Relaxed surfaces of Ga2GeO5 (P-1)

Miller indices refer to the conventional cell with roughly a = 7.5 Å, b = 8.2 Å, c = 5.9 Å, alpha = 90.0°, beta = 101.1°, gamma = 106.0°. A slab's termination, or an adsorbate's site, needn't be the most stable one. Unless it was free, the lattice is the bulk crystal's, which may come from another functional.

A (100) slab (16 Ga, 8 Ge and 40 O atoms), relaxed in r2SCAN+rVV10:
64
Lattice="5.8352 0 0 0.0122 8.2007 0 0 0 26.515" pbc="T T F"
O 3.663 7.076 6.947
O 0.748 7.267 6.945
O 0.751 2.679 7.102
O 3.648 3.461 7.103
Ga 0.752 0.834 7.336
Ga 3.648 5.309 7.337
O 2.328 1.062 8.298
O 5.003 1.067 8.284
Ga 5.117 3.071 8.32
O 2.074 5.08 8.3
O 5.234 5.072 8.28
Ge 0.73 6.184 8.308
Ge 3.683 8.155 8.315
Ga 2.201 3.072 8.354
O 0.722 2.94 9.689
O 3.679 3.221 9.696
O 0.719 7.127 9.798
O 3.694 7.19 9.795
Ga 2.203 7.155 11.016
O 5.128 0.918 11.246
O 2.143 0.979 11.185
Ge 0.703 1.964 11.153
Ge 3.715 4.165 11.185
O 2.265 5.145 11.247
Ga 5.12 7.172 11.219
O 5.114 5.227 11.302
O 0.846 6.964 12.429
O 3.532 7.407 12.423
Ga 3.585 1.148 12.474
O 3.799 3.025 12.533
O 0.688 3.079 12.532
Ga 0.819 4.998 12.537
O 2.274 1.01 13.983
O 4.998 1.064 13.982
Ga 5.212 2.941 14.041
Ga 2.155 7.291 13.978
O 5.277 4.882 14.092
O 2.128 5.325 14.086
O 3.695 7.063 15.213
O 0.819 3.11 15.33
O 3.67 3.171 15.269
Ga 3.689 5.118 15.296
O 0.709 7.144 15.268
Ge 5.094 8.125 15.33
Ge 2.258 2.124 15.362
Ga 0.771 5.134 15.499
O 5.115 5.099 16.72
O 2.255 5.163 16.717
O 5.118 0.867 16.819
O 2.239 1.149 16.826
Ga 0.761 1.016 18.161
Ga 3.68 1.018 18.195
O 0.634 3.026 18.217
O 3.794 3.022 18.231
Ge 5.126 4.134 18.2
Ge 2.244 6.106 18.207
O 0.9 7.21 18.215
O 3.576 7.217 18.236
Ga 2.209 3.255 19.179
Ga 5.161 6.981 19.178
O 5.149 0.627 19.412
O 2.211 1.41 19.413
O 2.226 5.022 19.57
O 5.146 5.214 19.568

A (010) slab (16 Ga, 8 Ge and 40 O atoms), relaxed in r2SCAN+rVV10:
64
Lattice="5.8352 0 0 -1.4367 7.2813 0 0 0 29.0105" pbc="T T F"
O 2.511 4.019 6.934
O -0.41 4.133 6.949
Ga 1.118 4.982 7.569
O 1.899 6.747 7.654
Ge 3.972 3.711 7.779
O -0.755 6.769 8.038
O 3.763 1.919 8.151
Ga 4.933 0.436 8.259
Ga 2.137 0.753 8.364
O 0.717 1.954 8.656
O 3.886 4.527 9.394
O 0.764 4.667 9.437
Ga -0.68 5.976 9.86
Ge 0.721 3.006 10.067
O 3.571 7.213 10.091
O 2.177 0.006 10.184
O 2.166 2.676 10.991
O 5.147 2.724 11.08
Ge 2.188 6.968 11.124
Ga 3.604 3.954 11.194
O -0.868 5.4 11.68
O 2.245 5.334 11.771
O 3.672 0.794 12.493
O 0.682 0.749 12.68
Ga 2.183 1.927 12.913
Ga 5.103 2.126 12.94
O 3.52 3.359 13.054
Ge -0.782 6.331 13.175
O 0.834 3.252 13.475
Ga 2.135 4.808 13.613
O 0.676 6.025 14.088
O 3.662 5.946 14.165
O 5.099 1.709 14.845
O 2.249 1.63 14.922
Ga 0.79 2.847 15.398
O 2.091 4.403 15.536
Ge 3.707 1.324 15.836
O -0.595 4.296 15.957
Ga 3.657 5.53 16.071
Ga 0.742 5.729 16.098
O 2.243 6.906 16.331
O -0.747 6.861 16.517
O 0.681 2.321 17.239
O 3.794 2.255 17.33
Ga -0.679 3.701 17.816
Ge 0.738 0.687 17.886
O 3.613 4.931 17.931
O 0.76 4.98 18.02
O 2.185 0.368 18.826
O 5.19 0.442 18.92
Ge 2.204 4.649 18.944
Ga 3.605 1.68 19.15
O 2.161 2.989 19.574
O 4.874 3.128 19.616
O 2.208 5.701 20.355
Ga 0.788 6.903 20.646
Ga 3.827 7.219 20.752
O -0.837 5.737 20.86
O 3.68 0.887 20.973
Ge 4.788 3.945 21.231
O 1.026 0.909 21.356
Ga 1.807 2.673 21.442
O 3.336 3.522 22.062
O 0.415 3.636 22.077

A (101) slab (24 Ga, 12 Ge and 60 O atoms), relaxed in r2SCAN+rVV10:
96
Lattice="8.2007 0 0 2.0335 10.0877 0 0 0 26.0181" pbc="T T F"
O 6.762 1.941 7.368
O 6.878 6.25 7.58
O 3.167 2.311 7.768
O 0.836 4.056 7.805
O 9.219 8.638 7.904
O 0.795 0.267 8.037
Ge 7.117 0.361 7.997
Ga 4.981 2.276 7.984
O 3.297 6.586 7.952
Ga 3.042 8.444 7.993
O 5.037 8.432 7.992
O 5.131 0.289 8.095
O 5.415 4.144 8.127
Ga 7.33 4.569 8.092
Ga 5.188 6.469 8.085
Ge 2.06 3.243 8.716
Ge 6.101 9.355 9.024
O 3.055 4.335 9.755
Ga 9.05 8.253 9.845
O 7.2 0.369 9.932
Ga 2.925 6.233 9.893
O 2.773 8.406 9.898
Ga 1.113 0.307 9.993
O 1.177 2.262 9.958
O 5.159 2.326 9.981
O 7.103 4.429 10.019
O 4.899 6.193 10.034
O 9.19 6.353 9.978
O 3.017 0.168 10.108
Ga 5.061 4.224 10.061
O 7.19 8.425 10.069
Ge 6.171 1.363 11.015
Ge 8.088 5.424 11.036
Ga 1.086 2.547 11.83
O 3.132 6.52 11.879
O 9.129 8.356 11.897
O 5.117 0.333 11.971
O 1.219 0.563 11.954
O 7.22 2.349 11.969
O 0.961 4.455 12.042
O 4.968 4.463 11.995
Ga 5.077 6.451 11.986
O 7.049 6.481 11.967
Ga 3.187 0.424 12.066
O 3.071 2.376 12.135
Ga 7.249 8.427 12.122
O 5.319 8.447 12.232
Ge 2.1 7.486 12.908
Ge 4.024 3.467 13.11
O 0.804 2.506 13.786
Ga 7.076 2.526 13.896
O 3.053 8.577 13.883
Ga 0.903 0.441 13.953
O 7.174 0.532 14.047
Ga 1.047 4.502 14.032
O 5.163 6.498 13.976
O 9.356 6.49 14.023
O 7.105 8.604 14.049
O 2.871 0.302 14.064
O 5.195 2.597 14.121
O 2.992 4.433 14.139
O 7.275 4.472 14.051
Ga 5.038 8.406 14.188
Ge 6.237 5.528 14.983
Ge 8.153 9.59 15.003
O 1.073 0.697 15.91
O 7.134 2.528 15.949
Ga 2.978 0.558 16.026
O 5.135 4.6 16.04
O 1.225 4.76 15.984
O 7.221 6.524 15.999
Ga 9.264 6.729 15.957
O 9.166 8.627 16.037
O 5.091 0.496 16.086
O 3.35 2.547 16.121
Ga 3.199 4.72 16.125
O 4.947 8.691 16.06
Ga 5.275 2.7 16.173
O 3.069 6.618 16.263
Ge 8.224 1.598 16.994
Ge 4.063 7.71 17.302
O 7.159 0.577 17.923
Ga 0.935 4.484 17.933
Ga 6.994 6.384 17.926
O 8.91 6.809 17.891
Ge 5.173 0.504 18.021
O 3.296 0.598 17.981
O 1.087 2.521 18.026
Ga 3.082 2.509 18.025
Ga 9.343 8.677 18.034
O 5.105 2.314 18.114
O 2.826 4.366 18.066
O 5.288 6.897 18.213
O 2.956 8.642 18.25
O 7.446 4.703 18.438
O 7.563 9.012 18.65

A (011) slab (24 Ga, 12 Ge and 60 O atoms), relaxed in r2SCAN+rVV10:
96
Lattice="7.4217 0 0 -1.127 10.0086 0 0 0 28.6646" pbc="T T F"
O 6.148 3.943 7.112
O 1.477 4.216 7.561
Ga 4.845 2.826 7.913
O 3.449 1.699 7.96
O 2.549 6.904 8.037
Ga 5.715 5.402 8.215
Ga 0.179 3.239 8.368
O 4.082 4.524 8.439
Ge 2.456 5.225 8.552
O 5.542 7.123 8.57
O 6.232 2.012 8.81
Ga 2.157 8.11 9.305
O 6.334 9.64 9.383
O 6.884 4.656 9.522
Ge 2.828 1.495 9.574
O 1.185 2.109 9.652
Ge 6.319 8.012 9.858
O 0.551 7.343 9.951
O 1.951 9.802 10.027
Ga 6.984 1.13 10.338
O 2.105 5.02 10.276
O 3.727 2.463 10.775
O 3.017 7.591 10.912
Ge 6.385 4.386 11.174
O 4.772 5.114 11.23
Ga 1.39 6.474 11.442
O 5.43 0.241 11.451
O 6.393 2.683 11.533
O 5.744 7.803 11.522
Ga 3.132 4.058 11.626
O 0.567 0.533 12.042
Ga 2.662 9.184 11.979
O 0.014 5.362 12.19
Ga 4.3 6.698 12.212
Ga 4.885 1.81 12.434
O 1.668 3.17 12.599
O 1.16 8.081 12.608
O 2.598 5.61 12.708
Ga 5.501 9.4 12.747
O 3.225 0.769 12.857
Ge 1.614 1.485 13.089
O 4.318 3.409 13.272
O 3.914 8.298 13.292
Ga 1.112 4.687 13.697
O 5.827 0.938 13.907
O 5.111 6.07 13.893
Ge 0.587 7.944 14.256
O 6.347 8.552 14.251
O 6.889 3.792 14.414
Ge 5.228 4.4 14.409
O 1.115 1.397 14.758
O 0.704 6.274 14.772
Ga 4.703 7.658 14.968
O 1.9 4.046 15.373
O 1.497 8.935 15.392
Ge 5.327 0.85 15.576
O 3.716 1.567 15.808
Ga 0.314 2.944 15.917
O 3.217 6.735 15.956
O 4.655 4.263 16.057
O 4.147 9.174 16.066
Ga 2.057 0.525 16.231
Ga 1.514 5.647 16.453
O 5.8 6.982 16.475
O 6.375 1.803 16.622
Ga 3.153 3.16 16.686
Ga 2.683 8.286 17.038
O 0.071 4.542 17.143
O -0.578 9.661 17.132
O 1.512 2.095 17.214
Ga 4.424 5.87 17.223
O 1.043 7.231 17.435
Ge -0.57 7.958 17.49
O 2.797 4.754 17.753
O 2.087 9.881 17.89
Ga -0.043 1.206 18.327
O 3.71 7.324 18.388
O 3.863 2.543 18.638
O 5.264 5.001 18.714
Ge 6.918 4.333 18.806
O 5.756 0.227 19.013
Ge 4.113 0.841 19.09
O 6.353 7.688 19.142
O 6.903 2.705 19.282
Ga 3.658 4.234 19.36
O 0.71 0.324 19.855
O 0.273 5.221 20.095
Ge 3.358 7.119 20.113
O 1.733 7.82 20.226
Ga 5.636 9.105 20.297
Ga 0.1 6.943 20.45
O 3.266 5.441 20.628
O 3.493 0.637 20.705
Ga 0.969 9.518 20.752
O 4.338 8.128 21.104
O -0.334 8.401 21.553

A (010) slab (24 Ga, 12 Ge and 60 O atoms), relaxed in r2SCAN+rVV10 with the first 38 atoms held:
96
Lattice="5.8352 0 0 -1.4367 7.2813 0 0 0 36.8813" pbc="T T F"
Ga 2.127 4.82 13.61
O 0.681 6.038 14.103
O 3.665 5.95 14.17
O 5.096 1.705 14.841
O 2.244 1.618 14.908
Ga 0.798 2.835 15.401
O 2.098 4.402 15.533
Ge 3.701 1.318 15.823
O -0.577 4.292 15.953
Ga 3.662 5.521 16.068
Ga 0.747 5.734 16.11
O 2.244 6.909 16.343
O -0.762 6.849 16.539
O 0.665 2.288 17.245
O 3.775 2.27 17.305
Ga -0.646 3.692 17.797
Ge 0.67 0.657 17.932
O 3.647 4.928 17.928
O 0.803 4.97 18.009
O 2.11 0.383 18.872
Ge 2.243 4.696 18.949
O 5.101 0.425 18.954
Ga 3.559 1.661 19.085
O 2.248 3.064 19.636
O 4.973 3.082 19.577
O 2.239 5.785 20.342
O -0.768 5.725 20.539
Ga 0.73 6.9 20.771
Ga 3.65 7.113 20.813
O 3.491 1.061 20.929
Ge -0.787 4.035 21.058
O 0.815 0.951 21.348
Ga 2.115 2.517 21.481
O 3.653 3.647 22.041
O 0.669 3.735 21.974
O 3.647 6.684 22.712
O 0.795 6.597 22.778
Ga 0.786 0.533 23.271
O 2.508 4.027 6.937
O -0.412 4.14 6.949
Ga 1.115 4.993 7.568
O 1.902 6.755 7.653
Ge 3.971 3.718 7.781
O -0.75 6.776 8.035
O 3.764 1.926 8.153
Ga 4.937 0.443 8.257
Ga 2.14 0.761 8.363
O 0.719 1.961 8.655
O 3.889 4.535 9.397
O 0.765 4.675 9.437
Ga -0.677 5.984 9.863
Ge 0.722 3.014 10.065
O 3.574 7.219 10.088
O 2.18 0.014 10.183
O 2.167 2.685 10.988
O 5.149 2.732 11.079
Ge 2.191 6.976 11.121
Ga 3.607 3.963 11.197
O -0.864 5.409 11.686
O 2.245 5.343 11.771
O 3.673 0.801 12.49
O 0.683 0.754 12.676
Ga 2.182 1.935 12.904
Ga 5.104 2.133 12.939
O 3.52 3.365 13.052
Ge -0.777 6.339 13.182
O 0.833 3.257 13.476
O 2.08 2.096 23.405
Ge 2.254 6.295 23.699
O 5.228 1.987 23.829
Ga 3.645 3.22 23.942
Ga 0.731 3.418 23.977
O 2.23 4.599 24.205
O -0.76 4.552 24.391
O 0.668 0.01 25.11
O 2.341 7.225 25.195
Ga 5.141 1.39 25.685
O 3.599 2.621 25.802
Ge -0.715 5.658 25.76
O 0.746 2.668 25.893
O 0.733 5.339 26.699
Ge 2.191 2.339 26.817
O 3.737 5.415 26.793
Ga 2.153 6.65 27.018
O 2.148 0.678 27.444
O 4.86 0.818 27.485
O 2.195 3.391 28.227
Ga 0.773 4.592 28.518
Ga 3.812 4.91 28.625
O 4.984 3.427 28.729
O 2.227 5.859 28.846
Ge 4.778 1.635 29.101
O -0.425 5.879 29.228
Ga 1.798 0.359 29.313
O 3.326 1.213 29.933
O 0.405 1.326 29.944

A (100) slab (24 Ga, 12 Ge and 60 O atoms), relaxed in r2SCAN+rVV10 with the first 44 atoms held:
96
Lattice="5.8352 0 0 0.0122 8.2007 0 0 0 33.5035" pbc="T T F"
O 0.852 6.97 12.417
O 3.527 7.403 12.405
Ga 3.583 1.141 12.464
O 3.799 3.021 12.549
O 0.69 3.083 12.549
Ga 0.822 5.007 12.557
O 2.272 1.006 13.966
O 4.998 1.068 13.966
Ga 2.152 7.283 13.958
Ga 5.214 2.948 14.052
O 5.282 4.886 14.11
O 2.122 5.319 14.098
O 3.689 7.063 15.2
Ge 2.268 2.124 15.339
O 0.827 3.102 15.338
O 3.672 3.169 15.274
Ga 3.686 5.12 15.322
O 0.706 7.151 15.266
Ge 5.084 8.114 15.296
Ga 0.771 5.139 15.538
O 5.098 5.041 16.729
O 2.269 5.246 16.731
O 5.092 0.887 16.773
O 2.263 1.092 16.775
Ga 0.754 0.994 17.965
Ga 3.674 1.013 18.181
O 0.698 3.031 18.166
O 3.689 2.964 18.229
Ge 5.093 4.009 18.165
Ge 2.288 6.22 18.207
O 0.832 7.182 18.238
O 3.683 7.271 18.303
O 5.238 0.814 19.406
O 2.078 1.247 19.394
Ga 2.146 3.185 19.452
O 2.363 5.065 19.537
O 5.088 5.127 19.538
Ga 5.221 7.051 19.545
Ga 0.703 1.126 20.947
O 0.836 3.05 20.954
O 3.561 3.112 20.954
Ga 3.777 4.992 21.04
O 3.846 6.93 21.098
O 0.686 7.364 21.086
O 3.663 7.072 6.941
O 0.748 7.269 6.939
O 0.751 2.681 7.109
O 3.647 3.457 7.111
Ga 0.753 0.835 7.336
Ga 3.647 5.306 7.338
O 2.329 1.06 8.298
O 5.003 1.066 8.282
Ga 5.116 3.07 8.327
O 2.074 5.08 8.301
O 5.233 5.072 8.278
Ge 0.728 6.183 8.3
Ge 3.683 8.154 8.307
Ga 2.2 3.072 8.363
O 0.721 2.943 9.696
O 3.68 3.222 9.705
O 0.717 7.126 9.791
O 3.695 7.186 9.786
Ga 2.203 7.151 11.001
O 5.128 0.918 11.241
O 2.14 0.982 11.178
Ge 0.702 1.971 11.164
Ge 3.716 4.162 11.199
Ga 5.12 7.169 11.208
O 2.265 5.142 11.254
O 5.115 5.226 11.312
O 2.245 0.907 22.191
O 5.095 0.991 22.25
Ge 3.644 1.971 22.305
Ge 0.823 4.162 22.339
O 2.232 5.215 22.262
O 5.22 5.151 22.325
Ga 2.252 7.165 22.296
Ga 5.17 7.183 22.502
O 3.677 7.148 23.718
O 0.821 7.208 23.713
O 3.681 2.911 23.798
O 0.804 3.19 23.807
Ga 5.16 3.061 25.141
O 2.128 1.061 25.225
O 5.287 1.053 25.203
Ga 2.244 3.063 25.176
O 2.357 5.067 25.221
O 5.032 5.073 25.206
Ge 3.689 6.18 25.196
Ge 0.809 8.151 25.203
Ga 3.713 0.827 26.166
Ga 0.772 5.298 26.168
O 3.714 2.676 26.393
O 0.774 3.452 26.395
O 0.789 7.064 26.564
O 3.71 7.262 26.562
